Relaxed structures from a DFT study of interstitial H in amorphous Ga-Zn oxide (Ga:Zn = 5:1)

They can include metastable forms and reference structures, such as a clean host or a free molecule. Learned potentials proposed many of the starting structures, and made any amorphous part.

A periodic cell (Ga60HO102Zn12, charge -1), relaxed in r2SCAN:
175
Lattice="12.8299 0 0 0 12.8299 0 0 0 12.8299" pbc="T T T"
O 12.788 9.225 0.001
Ga 1.157 7.615 0.089
O 9.491 8.628 0.111
O 10.061 12.381 0.062
Ga 5.64 3.705 0.154
O 12.153 6.762 0.191
O 0.077 4.038 0.36
Ga 5.537 6.945 0.422
Ga 11.198 8.321 0.548
O 3.711 0.694 0.629
O 3.02 3.273 0.636
O 0.083 11.755 0.683
Ga 0.321 2.251 0.825
O 4.801 5.261 0.796
O 4.203 8.13 0.856
Ga 3.717 11.783 1.014
O 11.466 1.587 1.127
Ga 8.834 4.179 1.143
Ga 2.973 5.051 1.122
Ga 11.603 5.179 1.072
Ga 7.247 1.36 1.188
O 5.484 11.144 1.177
Ga 8.828 11.446 1.308
O 8.881 2.298 1.402
O 5.832 2.49 1.512
Ga 8.347 8.346 1.503
Ga 11.537 12.584 1.553
O 6.782 7.327 1.679
Zn 0.789 10.111 1.791
O 2.677 10.555 1.794
Ga 3.274 1.903 1.861
O 1.585 7.982 1.931
O 7.578 12.652 2.124
O 7.93 10.013 2.206
O 1.429 1.727 2.272
O 10.501 4.339 2.362
O 11.282 8.692 2.369
O 7.71 4.568 2.481
O 9.073 6.962 2.544
Zn 3.473 8.88 2.506
O 10.332 11.442 2.457
Zn 10.37 2.326 2.785
O 2.324 5.159 2.84
O 12.278 6.033 2.816
Ga 6.476 11.11 2.864
Ga 1.182 6.636 3.126
Zn 6.279 3.453 3.236
Ga 7.314 6.218 3.174
O 12.214 0.247 3.345
O 3.885 2.482 3.466
Ga 10.583 7.388 3.457
O 4.643 12.41 3.545
O 12.807 10.32 3.56
O 5.327 9.809 3.731
Ga 10.958 10.206 3.7
Ga 0.974 0.965 3.968
Ga 11.539 4.748 4.018
O 5.886 5.146 4.011
O 11.617 2.927 4.208
Zn 2.452 3.734 4.188
O 9.534 1.095 4.26
O 6.505 1.809 4.258
O 2.771 9.697 4.289
Ga 4.775 1.175 4.442
O 4.202 7.352 4.499
Ga 7.83 0.607 4.636
O 7.243 7.399 4.63
O 10.008 8.857 4.585
Ga 4.105 10.994 4.588
O 7.232 11.688 4.576
Ga 11.069 0.268 4.796
Ga 1.205 10.669 4.793
O 1.94 12.364 4.764
O 10.599 6.156 4.857
O 1.354 7.101 4.86
Ga 5.701 8.489 5.047
O 1.424 2.383 5.074
Ga 4.698 5.724 5.205
O 10.893 11.355 5.377
O 0.074 4.772 5.477
Ga 2.713 8.242 5.564
Ga 8.518 8.408 5.6
H 9.568 3.837 5.688
O 3.533 4.388 5.726
Ga 12.583 2.899 5.811
O 12.386 0.885 5.951
O 7.026 9.394 6.064
O 4.066 1.376 6.161
O 1.269 9.633 6.298
Ga 7.192 11.306 6.435
O 4.229 11.411 6.378
Ga 1.093 5.939 6.517
O 4.393 8.794 6.523
O 7.484 0.408 6.555
Ga 10.881 6.641 6.593
Zn 2.783 12.753 6.606
Ga 4.251 3.074 6.798
O 6.136 3.26 7.037
O 5.348 6.097 6.984
O 9.477 7.744 7.037
O 2.512 7.071 7.059
Ga 9.798 3.881 7.224
O 12.557 7.184 7.211
O 8.804 10.647 7.222
Ga 10.516 11.2 7.19
O 11.574 2.916 7.39
Ga 7.258 1.856 7.635
O 8.294 5.332 7.556
Ga 0.192 8.926 7.561
Ga 6.586 4.96 7.746
Ga 12.571 0.562 7.764
O 1.265 12.254 7.766
Ga 4.161 7.22 7.934
Ga 4.633 10.182 7.863
O 1.232 4.654 7.978
O 10.722 5.421 7.98
O 8.88 2.514 8.138
O 11.499 9.878 8.071
O 6.373 10.822 8.146
O 10.92 12.707 8.179
Ga 7.818 9.669 8.53
O 3.85 3.337 8.594
Ga 9.048 6.661 8.717
Zn 12.656 3.515 8.866
O 7.527 7.88 8.958
Ga 1.678 10.968 9.047
O 4.571 8.644 9.051
O 1.235 9.199 9.056
O 3.518 11.225 9.097
O 0.259 1.583 9.223
Ga 2.613 4.684 9.181
Zn 9.9 1.258 9.256
O 6.347 1.588 9.288
O 3.525 6.235 9.432
Zn 12.002 6.278 9.404
O 6.287 4.605 9.579
O 10.558 7.55 9.623
Ga 5.293 3.059 9.738
Ga 10.646 9.335 9.693
O 8.959 10.032 9.921
Zn 2.204 7.646 9.972
O 8.74 12.746 10.13
Zn 6.034 8.089 10.227
O 8.962 5.4 10.259
O 11.977 4.472 10.45
O 0.764 6.439 10.416
O 3.053 0.929 10.497
Ga 1.157 0.749 10.557
O 0.894 11.728 10.6
Ga 3.98 12.16 10.641
Ga 7.114 0.562 10.661
O 2.049 3.815 10.738
O 10.094 2.387 10.869
Ga 10.227 4.204 11.005
Ga 7.309 5.301 11.017
O 11.135 10.579 11.008
O 5.775 12.175 11.029
Ga 9.387 11.383 11.243
O 4.778 2.962 11.487
Ga 0.752 4.939 11.573
O 6.277 6.711 11.57
O 5.551 9.341 11.642
O 2.267 8.524 11.688
Ga 2.943 2.433 11.764
Ga 12.703 10.869 11.929
O 1.182 1.636 12.149
O 3.467 11.105 12.069
O 7.54 1.309 12.23
Ga 3.795 9.267 12.263
Ga 6.229 10.88 12.334
Zn 9.685 1.482 12.507
O 7.347 4.242 12.514
O 8.015 10.999 12.454
O 1.952 5.923 12.745
O 10.086 4.792 12.752

A periodic cell (Ga60HO102Zn12, charge -1), relaxed in HSE06:
175
Lattice="12.8299 0 0 0 12.8299 0 0 0 12.8299" pbc="T T T"
O 12.788 9.232 0.023
Ga 5.648 3.698 0.149
Ga 1.157 7.605 0.099
O 9.507 8.625 0.145
O 10.049 12.378 0.062
O 12.157 6.767 0.204
O 0.067 4.025 0.337
Ga 5.537 6.936 0.416
O 3.71 0.676 0.643
O 3.018 3.26 0.626
Ga 11.209 8.316 0.583
O 0.064 11.766 0.674
Ga 0.309 2.243 0.805
O 4.798 5.254 0.77
O 4.215 8.133 0.842
Ga 3.725 11.769 1.013
O 11.46 1.581 1.123
Ga 8.845 4.184 1.15
Ga 2.978 5.036 1.113
Ga 11.618 5.172 1.077
Ga 7.253 1.363 1.19
O 5.487 11.138 1.176
Ga 8.82 11.444 1.304
O 8.881 2.305 1.402
O 5.848 2.498 1.511
Ga 8.332 8.351 1.505
Ga 11.524 12.586 1.552
O 6.778 7.321 1.672
Ga 3.245 1.89 1.849
Zn 0.785 10.134 1.781
O 2.672 10.555 1.789
O 1.601 7.958 1.932
O 7.572 12.648 2.112
O 7.921 10.017 2.199
O 1.408 1.717 2.254
O 10.497 4.347 2.362
O 11.303 8.667 2.405
O 10.332 11.428 2.444
O 7.714 4.584 2.475
Zn 3.448 8.873 2.485
O 9.049 6.98 2.562
Zn 10.366 2.335 2.791
O 2.366 5.148 2.837
O 12.338 5.961 2.788
Ga 6.476 11.113 2.867
Ga 1.206 6.605 3.121
Zn 6.303 3.455 3.237
Ga 7.3 6.225 3.177
O 12.191 0.266 3.349
O 3.868 2.449 3.45
Ga 10.53 7.423 3.488
O 12.806 10.345 3.55
O 4.646 12.396 3.563
O 5.341 9.81 3.742
Ga 10.963 10.221 3.708
Ga 0.959 0.97 3.956
Ga 11.553 4.757 4.011
O 5.894 5.146 4.016
O 11.589 2.942 4.226
Zn 2.475 3.719 4.191
O 9.524 1.092 4.273
O 6.498 1.809 4.264
O 2.78 9.698 4.287
Ga 4.771 1.169 4.434
O 4.211 7.346 4.512
O 7.235 7.401 4.639
O 9.974 8.893 4.585
Ga 4.124 10.977 4.6
O 7.227 11.701 4.58
Ga 7.822 0.616 4.655
Ga 11.064 0.282 4.809
O 10.641 6.183 4.846
Ga 1.215 10.668 4.778
O 1.914 12.372 4.761
O 1.373 7.082 4.85
O 1.396 2.39 5.052
Ga 5.698 8.489 5.051
Ga 4.709 5.72 5.211
O 10.896 11.368 5.38
O 0.068 4.776 5.488
Ga 2.715 8.234 5.554
Ga 8.503 8.414 5.609
H 9.571 3.884 5.69
O 3.561 4.371 5.721
Ga 12.568 2.908 5.811
O 12.373 0.898 5.968
O 7.02 9.401 6.065
O 4.06 1.38 6.151
O 1.254 9.622 6.271
Ga 7.196 11.308 6.433
O 4.217 11.404 6.384
Ga 1.087 5.945 6.517
O 4.389 8.799 6.517
O 7.474 0.412 6.563
Ga 10.885 6.644 6.595
Zn 2.777 12.749 6.59
Ga 4.263 3.065 6.803
O 5.346 6.092 6.992
O 2.514 7.071 7.049
O 9.474 7.735 7.022
O 6.14 3.258 7.056
Ga 9.805 3.889 7.231
O 12.557 7.194 7.198
O 8.805 10.65 7.216
Ga 10.517 11.199 7.188
O 11.572 2.937 7.393
Ga 7.263 1.857 7.645
O 8.291 5.333 7.577
Ga 0.194 8.931 7.55
Ga 12.577 0.544 7.767
Ga 6.585 4.961 7.756
O 1.269 12.245 7.772
Ga 4.155 7.221 7.927
Ga 4.638 10.178 7.862
O 1.238 4.661 7.979
O 10.716 5.436 7.981
O 8.889 2.508 8.123
O 11.499 9.877 8.066
O 6.377 10.823 8.137
O 10.925 12.699 8.179
Ga 7.822 9.681 8.527
O 3.861 3.34 8.596
Ga 9.05 6.667 8.719
Zn 12.67 3.507 8.865
O 7.544 7.898 8.961
O 4.59 8.638 9.034
O 1.24 9.204 9.037
Ga 1.685 10.967 9.055
O 3.522 11.216 9.107
O 0.265 1.569 9.218
Ga 2.619 4.684 9.172
Zn 9.9 1.26 9.259
O 6.359 1.597 9.299
O 3.509 6.243 9.421
Zn 11.981 6.277 9.425
O 6.29 4.608 9.586
O 10.551 7.564 9.615
Ga 5.301 3.063 9.742
Ga 10.644 9.345 9.686
O 8.966 10.053 9.907
Zn 2.18 7.639 9.978
O 8.742 12.754 10.146
Zn 6.044 8.09 10.225
O 8.969 5.405 10.268
O 11.974 4.468 10.444
O 0.746 6.44 10.431
O 3.052 0.919 10.503
Ga 1.161 0.74 10.555
O 0.893 11.721 10.604
Ga 3.984 12.155 10.645
Ga 7.114 0.562 10.668
O 2.051 3.82 10.727
O 10.095 2.393 10.873
Ga 10.231 4.205 11.014
Ga 7.317 5.303 11.02
O 11.133 10.576 11.008
O 5.777 12.178 11.034
Ga 9.386 11.385 11.246
O 4.776 2.963 11.483
Ga 0.751 4.933 11.567
O 6.288 6.714 11.57
O 5.547 9.349 11.629
Ga 2.94 2.441 11.749
O 2.265 8.512 11.697
Ga 12.693 10.867 11.932
O 1.183 1.638 12.135
O 3.477 11.095 12.069
O 7.536 1.307 12.235
Ga 3.796 9.259 12.252
Ga 6.228 10.877 12.334
Zn 9.679 1.482 12.506
O 7.347 4.243 12.51
O 8.015 10.987 12.45
O 10.092 4.793 12.757
O 1.941 5.908 12.753

A periodic cell (Ga60HO102Zn12, charge -1), relaxed in r2SCAN:
175
Lattice="12.8299 0 0 0 12.8299 0 0 0 12.8299" pbc="T T T"
Ga 1.175 7.599 0.049
Ga 5.544 3.641 0.134
O 10.102 4.704 0.147
O 9.521 8.536 0.056
O 10.061 12.361 0.093
O 12.164 6.641 0.302
O 0.098 4.028 0.373
Ga 5.514 6.868 0.394
O 2.904 3.241 0.596
Ga 11.213 8.226 0.55
O 3.827 0.695 0.703
O 0.078 11.627 0.731
Ga 0.391 2.255 0.778
O 4.797 5.198 0.913
O 4.18 7.979 0.949
Ga 7.157 1.284 1.038
O 11.525 1.533 0.986
Ga 8.58 4.07 0.952
Ga 3.796 11.789 0.996
Ga 2.96 5.022 1.131
O 8.848 2.208 1.156
O 5.549 11.11 1.15
Ga 11.645 5.062 1.272
Ga 8.839 11.434 1.298
Ga 8.38 8.282 1.442
O 2.818 10.305 1.451
Ga 11.553 12.549 1.536
O 5.893 2.546 1.562
O 6.876 7.178 1.579
Ga 3.213 1.9 1.836
Zn 0.848 9.998 1.794
O 1.515 7.981 1.936
O 7.575 12.654 2.074
O 1.391 1.601 2.218
O 7.982 9.955 2.175
O 11.296 8.778 2.342
O 9.153 6.957 2.544
O 10.309 11.504 2.5
Zn 10.223 2.187 2.64
O 7.996 4.467 2.608
Zn 3.529 8.738 2.585
O 11.098 3.884 2.707
O 2.182 5.156 2.801
Ga 6.525 11.027 2.801
O 12.105 6.138 2.952
Ga 7.423 6.174 3.145
Ga 1.079 6.643 3.127
Zn 6.372 3.45 3.244
O 12.021 0.516 3.348
O 3.741 2.498 3.461
Ga 10.645 7.457 3.463
O 12.827 10.482 3.511
O 4.505 12.411 3.512
O 5.347 9.787 3.701
Ga 10.983 10.258 3.686
Ga 0.869 1.03 3.943
O 5.962 5.154 3.959
O 9.46 1.148 4.173
O 6.402 1.788 4.242
Zn 2.35 3.777 4.195
O 2.762 9.762 4.215
Ga 11.35 4.811 4.306
Ga 4.655 1.185 4.394
O 4.217 7.358 4.444
Ga 7.751 0.605 4.545
O 7.201 11.671 4.503
O 7.288 7.396 4.578
O 10.058 8.925 4.599
Ga 4.164 10.973 4.582
Ga 10.96 0.324 4.849
Ga 1.202 10.737 4.798
O 1.791 12.481 4.802
O 1.023 2.584 4.896
O 1.349 7.116 4.85
O 10.472 6.325 4.965
Ga 5.74 8.473 5.024
Ga 4.743 5.72 5.151
O 10.922 11.416 5.411
O 10.57 3.554 5.503
O 0.002 4.842 5.549
Ga 2.712 8.276 5.532
Ga 8.557 8.4 5.563
O 3.541 4.405 5.651
O 12.193 1.059 6.029
O 7.067 9.391 6.013
O 3.927 1.415 6.108
Ga 12.373 3.02 6.054
O 1.281 9.619 6.233
Ga 7.235 11.3 6.384
O 4.184 11.434 6.352
O 7.501 0.392 6.467
Ga 1.088 6.007 6.545
O 4.416 8.827 6.457
Zn 2.736 12.752 6.63
Ga 10.886 6.794 6.676
Ga 4.242 3.094 6.751
O 6.136 3.224 6.89
O 5.386 6.077 6.954
O 2.552 7.104 7.022
O 9.418 7.816 7.102
O 8.827 10.669 7.203
Ga 10.536 11.238 7.236
Ga 9.94 3.902 7.298
O 12.585 7.275 7.255
Ga 7.245 1.843 7.549
O 8.341 5.246 7.517
Ga 0.257 9.02 7.597
Ga 6.599 4.861 7.72
O 1.175 12.187 7.691
Ga 12.578 0.613 7.812
O 11.632 2.931 7.79
Ga 4.626 10.235 7.841
O 8.914 2.477 7.942
Ga 4.2 7.246 7.894
O 1.238 4.753 8.005
O 10.738 5.501 7.996
O 11.513 9.892 8.087
O 6.389 10.82 8.062
O 10.939 12.729 8.258
O 3.839 3.379 8.526
Ga 7.813 9.647 8.489
Ga 9.013 6.653 8.744
O 7.49 7.875 8.997
O 4.58 8.698 8.998
O 3.544 11.368 9.041
Zn 0.064 3.485 9.133
O 1.331 9.29 9.052
Ga 1.714 11.09 9.113
Zn 9.902 1.365 9.241
O 0.527 1.538 9.219
O 6.375 1.501 9.184
Ga 2.675 4.74 9.157
O 3.538 6.31 9.418
Zn 12.03 6.326 9.422
O 6.287 4.361 9.491
O 10.527 7.551 9.638
Ga 10.626 9.334 9.693
Ga 5.11 2.754 9.785
O 8.957 10.099 9.864
Zn 2.254 7.732 10.014
O 8.844 0.053 10.296
O 8.896 5.439 10.327
Zn 5.945 8.096 10.268
O 3.741 1.238 10.438
O 11.951 4.573 10.545
O 0.731 6.605 10.52
Ga 7.112 0.515 10.613
O 1.889 3.86 10.632
Ga 4.129 12.279 10.584
O 0.939 11.718 10.689
Ga 0.291 0.681 10.818
O 5.948 11.922 10.791
O 9.961 2.541 10.862
Ga 7.155 5.205 10.895
O 11.132 10.541 11.026
Ga 10.209 4.334 11.115
H 11.633 0.496 11.217
Ga 9.416 11.38 11.247
O 4.593 3.417 11.425
O 6.13 6.6 11.492
Ga 2.878 2.479 11.614
Ga 0.712 5.041 11.618
O 2.312 8.582 11.742
O 5.515 9.197 11.82
Ga 12.726 10.774 11.931
O 3.638 11.213 12.004
O 6.838 1.449 12.111
O 1.258 1.58 12.095
Ga 6.243 10.798 12.262
Zn 10.02 1.464 12.422
O 8.037 10.98 12.447
O 7.249 4.273 12.495
Ga 3.736 9.35 12.532
O 1.999 5.927 12.727
O 12.766 9.112 12.759

A periodic cell (Ga60HO102Zn12, charge -1), relaxed in HSE06:
175
Lattice="12.8299 0 0 0 12.8299 0 0 0 12.8299" pbc="T T T"
Ga 5.545 3.646 0.139
Ga 1.172 7.593 0.053
O 9.525 8.516 0.073
O 10.05 12.36 0.092
O 10.102 4.701 0.15
O 12.163 6.641 0.313
O 0.092 4.021 0.368
Ga 5.516 6.865 0.4
O 2.906 3.233 0.592
Ga 11.217 8.223 0.561
O 3.824 0.684 0.719
O 0.061 11.626 0.721
Ga 0.382 2.248 0.768
O 4.783 5.2 0.901
O 4.2 7.996 0.94
Ga 7.164 1.291 1.046
O 11.523 1.525 0.988
Ga 8.578 4.075 0.955
Ga 3.801 11.779 0.988
Ga 2.951 5.01 1.129
O 8.849 2.22 1.17
O 5.551 11.11 1.15
Ga 11.648 5.059 1.272
Ga 8.833 11.433 1.295
O 2.811 10.31 1.443
Ga 8.379 8.282 1.452
Ga 11.542 12.545 1.53
O 5.907 2.557 1.562
O 6.881 7.172 1.578
Ga 3.193 1.89 1.831
Zn 0.842 10.001 1.783
O 1.52 7.97 1.935
O 7.573 12.651 2.06
O 1.377 1.596 2.208
O 7.976 9.958 2.169
O 11.298 8.773 2.348
O 10.309 11.495 2.491
O 8 4.481 2.606
O 9.145 6.971 2.563
Zn 3.514 8.748 2.566
Zn 10.225 2.195 2.652
O 11.1 3.894 2.712
O 2.179 5.147 2.797
Ga 6.527 11.033 2.804
O 12.109 6.14 2.951
Ga 1.081 6.635 3.126
Zn 6.391 3.453 3.25
Ga 7.42 6.18 3.15
O 12.013 0.514 3.347
O 3.728 2.477 3.452
Ga 10.645 7.459 3.467
O 12.826 10.479 3.507
O 4.506 12.408 3.531
O 5.356 9.794 3.708
Ga 10.984 10.258 3.681
Ga 0.861 1.027 3.933
O 5.97 5.157 3.965
O 9.46 1.145 4.187
O 6.403 1.791 4.248
Zn 2.357 3.767 4.2
O 2.77 9.762 4.216
Ga 11.361 4.82 4.307
Ga 4.657 1.186 4.389
O 4.228 7.354 4.455
O 7.198 11.688 4.506
Ga 7.751 0.616 4.569
O 7.282 7.397 4.586
O 10.052 8.93 4.592
Ga 4.172 10.967 4.591
O 1.362 7.109 4.844
Ga 1.208 10.731 4.785
O 1.773 12.479 4.798
Ga 10.963 0.322 4.851
O 1.006 2.58 4.881
O 10.496 6.335 4.968
Ga 5.742 8.477 5.024
Ga 4.754 5.72 5.157
O 10.92 11.418 5.409
O 10.574 3.568 5.502
O 0.013 4.839 5.543
Ga 2.719 8.27 5.523
O 3.565 4.392 5.643
Ga 8.556 8.402 5.555
O 12.186 1.062 6.035
Ga 12.37 3.021 6.045
O 7.075 9.4 6
O 3.931 1.42 6.103
O 1.272 9.614 6.216
Ga 7.241 11.3 6.38
O 4.174 11.426 6.356
O 7.497 0.397 6.478
Ga 1.081 6.015 6.543
O 4.417 8.83 6.45
Zn 2.736 12.751 6.615
Ga 10.881 6.801 6.682
Ga 4.253 3.09 6.755
O 6.141 3.223 6.91
O 5.382 6.07 6.962
O 2.556 7.101 7.008
O 9.41 7.813 7.09
O 12.582 7.283 7.243
O 8.828 10.674 7.2
Ga 10.536 11.235 7.229
Ga 9.949 3.904 7.297
O 8.337 5.248 7.533
Ga 7.253 1.846 7.562
Ga 0.257 9.024 7.584
Ga 6.599 4.863 7.731
O 1.184 12.194 7.702
Ga 12.579 0.601 7.808
O 11.636 2.947 7.776
Ga 4.629 10.23 7.839
O 8.921 2.48 7.943
Ga 4.194 7.244 7.889
O 1.24 4.759 8.004
O 10.731 5.507 7.993
O 6.391 10.812 8.049
O 11.512 9.891 8.081
O 10.941 12.723 8.248
O 3.847 3.384 8.526
Ga 7.818 9.651 8.48
Ga 9.009 6.655 8.743
O 7.502 7.887 8.999
O 4.597 8.688 8.981
O 1.331 9.294 9.034
Zn 0.061 3.487 9.124
Ga 1.72 11.087 9.113
O 3.547 11.355 9.053
Zn 9.904 1.362 9.247
O 0.495 1.533 9.223
O 6.384 1.516 9.197
Ga 2.673 4.739 9.151
O 3.518 6.315 9.406
Zn 12.009 6.327 9.443
O 6.286 4.374 9.502
O 10.518 7.561 9.624
Ga 10.619 9.341 9.682
Ga 5.116 2.767 9.786
O 8.959 10.109 9.852
Zn 2.232 7.727 10.017
O 8.839 0.053 10.3
O 8.9 5.438 10.335
Zn 5.953 8.098 10.268
O 3.737 1.235 10.439
O 11.948 4.572 10.546
O 0.715 6.603 10.535
Ga 7.113 0.523 10.621
O 1.896 3.865 10.631
Ga 4.13 12.279 10.584
O 0.931 11.706 10.686
Ga 0.294 0.67 10.819
O 5.947 11.941 10.807
O 9.976 2.54 10.87
Ga 7.161 5.212 10.904
O 11.123 10.532 11.026
Ga 10.209 4.33 11.121
H 11.637 0.465 11.23
Ga 9.412 11.381 11.245
O 4.602 3.396 11.433
O 6.138 6.605 11.501
Ga 2.879 2.478 11.608
Ga 0.712 5.035 11.617
O 2.315 8.568 11.749
O 5.511 9.216 11.802
Ga 12.712 10.771 11.928
O 3.641 11.21 12.002
O 6.87 1.45 12.121
O 1.255 1.583 12.087
Ga 6.245 10.802 12.265
Zn 10.01 1.467 12.435
O 8.04 10.968 12.443
O 7.247 4.279 12.5
Ga 3.74 9.348 12.517
O 1.985 5.918 12.736
O 12.765 9.112 12.763
